Relaxed surfaces of MgAs2O6 (C2/c)

Miller indices refer to the conventional cell with roughly a = 12.4 Å, b = 8.7 Å, c = 10.4 Å, beta = 119.3°. A slab's termination, or an adsorbate's site, needn't be the most stable one. Unless it was free, the lattice is the bulk crystal's, which may come from another functional.

A (100) slab (16 As, 8 Mg and 48 O atoms), relaxed in r2SCAN with the first 34 atoms held:
72
Lattice="8.5303 0 0 0 10.5197 0 0 0 23.9401" pbc="T T F"
O 7.74 2.996 9.95
O 0.791 8.256 9.95
As 4.381 4.361 10.042
As 4.149 9.621 10.042
O 7.847 0.072 10.526
Mg 6.398 1.498 10.525
O 4.949 2.923 10.524
O 0.684 5.332 10.526
Mg 2.133 6.757 10.525
O 3.581 8.183 10.524
As 0.116 3.894 11.007
As 8.414 9.154 11.007
O 3.474 5.259 11.099
O 5.056 10.519 11.099
O 1.407 2.807 11.488
O 7.123 8.067 11.488
O 7.711 4.184 12.452
O 0.82 9.443 12.452
O 6.366 1.752 12.617
O 2.164 7.012 12.617
O 3.407 1.763 12.964
O 5.124 7.023 12.964
As 2.102 2.702 13.089
As 6.429 7.962 13.089
Mg 4.82 0.365 13.171
Mg 3.71 5.625 13.171
As 6.429 3.288 13.252
As 2.102 8.548 13.252
O 5.124 4.227 13.377
O 3.407 9.487 13.377
O 2.164 4.238 13.724
O 6.366 9.498 13.724
O 0.82 1.807 13.889
O 7.711 7.067 13.889
O 2.571 5.142 6.055
O 5.96 10.402 6.055
O 3.615 0.927 7.229
O 4.915 6.186 7.229
As 5.284 0.322 7.437
O 6.954 4.212 7.405
As 3.246 5.582 7.437
O 1.576 9.471 7.405
As 2.132 0.385 8.005
O 1.057 1.632 7.974
Mg 7.801 2.523 8.004
As 6.398 5.645 8.005
O 7.474 6.892 7.974
Mg 0.73 7.783 8.004
O 6.177 1.382 8.411
O 2.353 6.642 8.411
O 3.544 4.196 8.529
O 4.987 9.456 8.529
O 2.762 0.155 9.643
O 5.769 5.415 9.643
O 7.088 3.16 14.864
O 1.442 8.42 14.864
O 5.02 0.784 15.246
O 3.51 6.044 15.246
As 8.465 2.151 15.38
As 0.066 7.411 15.38
Mg 2.077 4.575 15.744
Mg 6.453 9.835 15.744
O 7.873 0.728 15.908
O 3.63 3.148 15.925
O 0.657 5.988 15.908
O 4.9 8.408 15.925
O 0.858 3.105 16.329
O 7.672 8.365 16.329
As 4.609 1.935 16.389
As 3.921 7.195 16.389
O 5.229 1.692 17.85
O 3.302 6.951 17.85

A (010) slab (24 As, 12 Mg and 72 O atoms), relaxed in r2SCAN with the first 58 atoms held:
108
Lattice="10.5197 0 0 -4.5294 10.5834 0 0 0 28.7544" pbc="T T F"
O 6.492 0.207 11.386
O 4.184 4.573 11.425
O 7.067 6.011 11.425
O 4.758 10.377 11.386
O 2.996 2.071 11.454
O -2.266 8.512 11.454
O 0.072 2.647 11.561
O 0.658 7.937 11.561
Mg 2.63 0 11.689
As 9.154 3.128 12.128
As 2.096 7.455 12.128
As 3.894 3.128 12.361
As -3.163 7.455 12.361
Mg 7.89 0 12.8
O 5.332 2.647 12.928
O 5.918 7.937 12.928
O 8.256 2.071 13.035
O 2.994 8.512 13.035
O 1.232 0.207 13.103
O -1.076 4.573 13.064
O 1.807 6.011 13.064
O -0.501 10.377 13.103
O 2.807 3.61 13.652
O -2.077 6.974 13.652
O 6.503 0.554 14.345
As 2.702 5.21 14.346
As -1.972 5.373 14.346
O 4.747 10.03 14.345
As 0.293 0.081 14.408
Mg 6.757 2.646 14.377
O 7.012 4.738 14.409
O 4.238 5.845 14.409
Mg 4.493 7.938 14.377
As 0.438 10.502 14.408
O 0.188 1.682 15.102
O 0.543 8.901 15.102
O 4.072 0.719 15.69
O 5.259 3.221 15.719
O 1.763 5.085 15.651
O -1.033 5.498 15.651
O 5.992 7.363 15.719
O -3.341 9.865 15.69
O 8.183 2.645 15.826
O 3.068 7.938 15.826
Mg 5.625 5.292 15.955
As -0.899 2.163 16.394
As 1.629 8.42 16.394
As 4.361 2.163 16.626
As 6.889 8.42 16.626
Mg 0.365 5.292 17.065
O 2.923 2.645 17.193
O -2.192 7.938 17.193
O 9.331 0.719 17.329
O -0.001 3.221 17.3
O 0.732 7.363 17.3
O 1.919 9.865 17.329
O 7.023 5.085 17.368
O 4.227 5.498 17.368
O 5.401 3.343 7.42
O 5.849 7.24 7.42
Mg 5.625 5.292 7.851
O 5.524 0.682 8.412
As 4.652 2.285 8.427
As 6.598 8.298 8.427
O 5.726 9.901 8.412
O 3.011 2.234 8.516
O -2.28 8.35 8.516
O 7.27 5.176 8.806
O 3.981 5.408 8.806
O 5.236 2.312 10.138
O 6.014 8.272 10.138
As 5.415 0.544 10.215
Mg 1.568 2.455 10.154
O 1.711 4.459 10.151
As 3.138 5.258 10.188
As 8.112 5.326 10.188
O -0.98 6.124 10.151
Mg -0.838 8.129 10.154
As 5.835 10.039 10.215
O 1.216 0.412 10.284
O -0.485 10.172 10.284
O 8.182 3.684 10.786
O 3.068 6.9 10.786
O 5.332 1.608 17.968
O 5.918 8.976 17.968
As 8.1 4.748 18.539
O 1.78 4.88 18.47
O -1.049 5.703 18.47
As 3.15 5.836 18.539
As 10.377 0.034 18.567
O 1.285 0.832 18.603
Mg 1.427 2.837 18.601
O 8.279 2.98 18.617
O 2.971 7.603 18.617
Mg -0.697 7.746 18.601
O -0.554 9.751 18.603
As 0.873 10.549 18.567
O 6.245 0.116 19.948
O 5.005 10.467 19.948
O -0.016 3.058 20.239
O 0.746 7.525 20.239
As 8.863 3.006 20.328
O 7.991 4.61 20.343
O 3.26 5.974 20.343
As 2.388 7.577 20.328
Mg 7.89 0 20.904
O 8.114 1.948 21.335
O 3.136 8.635 21.335

A (11-1) slab (16 As, 8 Mg and 48 O atoms), relaxed in r2SCAN with the first 39 atoms held:
72
Lattice="7.4273 0 0 -1.7135 9.9938 0 0 0 29.7971" pbc="T T F"
O 3.336 6.767 11.435
O -0.175 1.184 11.732
Mg 4.564 5.213 11.699
O 5.617 3.396 12.159
O 1.083 8.372 12.207
O 3.076 4.036 12.637
O 5.493 8.644 12.662
As 1.44 4.259 12.778
Mg 4.042 2.196 12.882
Mg -0.529 7.193 12.882
As 6.643 0.134 12.986
O 5.007 0.356 13.126
O 0.877 5.742 13.102
O 2.467 0.997 13.605
O 5.287 6.014 13.557
O 0.832 3.208 14.032
Mg 1.806 9.174 14.065
O 3.034 7.619 14.329
O 7.289 0.767 14.489
As 1.359 1.653 14.657
As 4.251 6.63 14.704
O 0.047 8.152 14.65
O 4.3 2.696 14.835
O 3.552 5.287 15.577
O 2.201 9.8 15.922
As 4.389 3.807 16.01
O 5.197 7.343 16.002
O 1.64 1.785 16.24
O 6.072 4.243 16.16
As -0.547 7.779 16.151
O 0.289 6.298 16.584
O -0.458 8.89 17.326
O 3.794 3.434 17.511
As -0.41 4.956 17.458
As 2.482 9.932 17.504
O 5.693 0.825 17.672
O 0.807 3.967 17.832
Mg 2.036 2.412 18.096
O 3.01 8.377 18.129
O 0.732 8.614 7.24
O 0.069 0.219 7.55
Mg 6.16 1.379 8.131
As -0.426 9.262 8.139
O 4.314 1.028 8.302
O -0.803 5.406 8.444
O -1.254 8.114 9.209
O 1.934 0.277 9.5
O 6.495 2.62 9.536
As -0.591 6.531 9.568
As 3.605 0.604 9.728
O 1.14 6.841 9.854
O 2.708 9.076 10.137
O 3.748 1.686 10.95
As 2.07 7.715 11.028
As 6.753 2.737 11.132
O 6.225 6.205 11.108
O 0.811 3.62 11.277
O 3.065 0.636 18.545
O 5.971 5.662 18.508
O 0.538 1.329 19.123
Mg 4.5 4.605 19.092
As 6.3 1.525 19.198
Mg -0.223 9.307 19.201
O 5.724 3.05 19.406
O 3.063 5.894 19.35
As 2.483 7.43 19.543
O 0.872 7.683 19.647
O 5.715 8.619 20.191
O 5.57 0.603 20.44
O 3.171 8.082 20.99
As 4.572 9.133 21.256
O 4.769 9.409 22.818

A (11-2) slab (24 As, 12 Mg and 72 O atoms), relaxed in r2SCAN with the first 47 atoms held:
108
Lattice="7.4273 0 0 0.8152 14.3047 0 0 0 28.898" pbc="T T F"
O 3.36 4.86 11.461
O 6.443 0.972 11.629
O 3.406 7.543 11.762
O 6.828 4.043 11.95
O 3.612 10.295 12.137
Mg 2 8.939 12.214
O 7.816 7.582 12.291
O 4.599 13.835 12.479
O 0.594 10.335 12.666
O 4.169 2.6 12.799
O 8.067 13.017 12.968
As 6.725 0.383 13.104
As 6.917 4.511 13.498
As 6.78 7.62 13.592
As 7.459 11.517 13.619
O 0.794 1.101 13.651
O 5.563 8.672 13.699
O 1.173 4.834 13.826
O 6.081 6.029 13.773
O 5.822 11.653 13.845
O 2.576 9.005 14.225
Mg 4.334 10.181 14.158
O 5.617 0.5 14.339
Mg 4.857 13.408 14.449
O 3.282 12.012 14.559
Mg 4.564 2.33 14.74
O 6.323 3.506 14.673
O 3.076 0.858 15.053
O 2.818 6.483 15.125
O 7.725 7.677 15.072
O 3.336 3.839 15.199
O 0.677 11.41 15.247
As 1.44 0.994 15.279
As 2.119 4.891 15.306
As 1.981 8 15.4
As 2.174 12.128 15.794
O 1.647 13.799 15.93
O 4.73 9.911 16.099
O 0.877 2.177 16.232
O 5.115 12.981 16.419
O 1.083 4.929 16.607
Mg 6.899 3.573 16.684
O 5.287 2.216 16.761
O 2.07 8.469 16.948
O 5.493 4.969 17.136
O 2.456 11.539 17.269
O 5.538 7.651 17.437
O 1.506 6.333 6.94
O 1.482 9.628 7.463
O 2.867 12.929 7.928
O 2.275 1.651 7.983
Mg 3.276 0.064 8.059
As 1.747 5.898 8.456
O 2.401 4.235 8.574
As 1.783 9.925 9.005
O 7.975 14.138 8.965
As 1.728 2.748 9.083
O 3.186 6.613 9.175
As 1.742 13.027 9.152
O 7.491 2.863 9.252
O 3.5 10.181 9.322
O 1.08 11.495 9.547
O 0.496 5.964 9.591
O 4.3 0.117 9.714
Mg 6.14 1.304 9.828
O 5.004 3.085 10.063
Mg 6.576 4.513 10.122
O 1.277 8.882 10.21
O 5.526 6.24 10.425
Mg 7.047 7.727 10.437
O 5.75 9.23 10.447
O 5.142 11.889 10.481
O 2.696 13.435 10.594
O 2.393 2.454 10.678
As 4.516 10.254 10.741
As 3.891 6.376 10.759
As 4.427 13.422 10.929
As 3.879 3.187 11.325
As 5.08 9.356 17.603
As 5.259 13.296 18.03
O 6.586 10.029 18.105
As 4.37 2.204 18.179
As 5.025 6.144 18.161
O 3.122 3.258 18.302
O 6.958 13.377 18.312
O 3.733 0.596 18.354
O 3.374 6.26 18.437
O 0.206 3.584 18.608
Mg 1.847 4.756 18.584
Mg 2.351 8.021 18.839
O 3.91 9.401 18.795
O 4.519 12.253 19.042
O 0.277 0.967 19.213
Mg 2.811 11.284 19.191
O 0.988 6.567 19.294
O 5.369 2.453 19.555
O 1.449 9.678 19.555
O 5.737 5.962 19.721
As 7.138 2.504 19.816
As 7.226 9.937 19.807
O 1.667 12.701 19.865
As 7.833 13.74 19.852
O 6.535 8.386 20.236
As 7.166 6.752 20.439
O 6.694 11.139 20.715
O 6.823 14.133 21.057
O 7.509 2.931 21.318
O 7.406 6.301 21.947
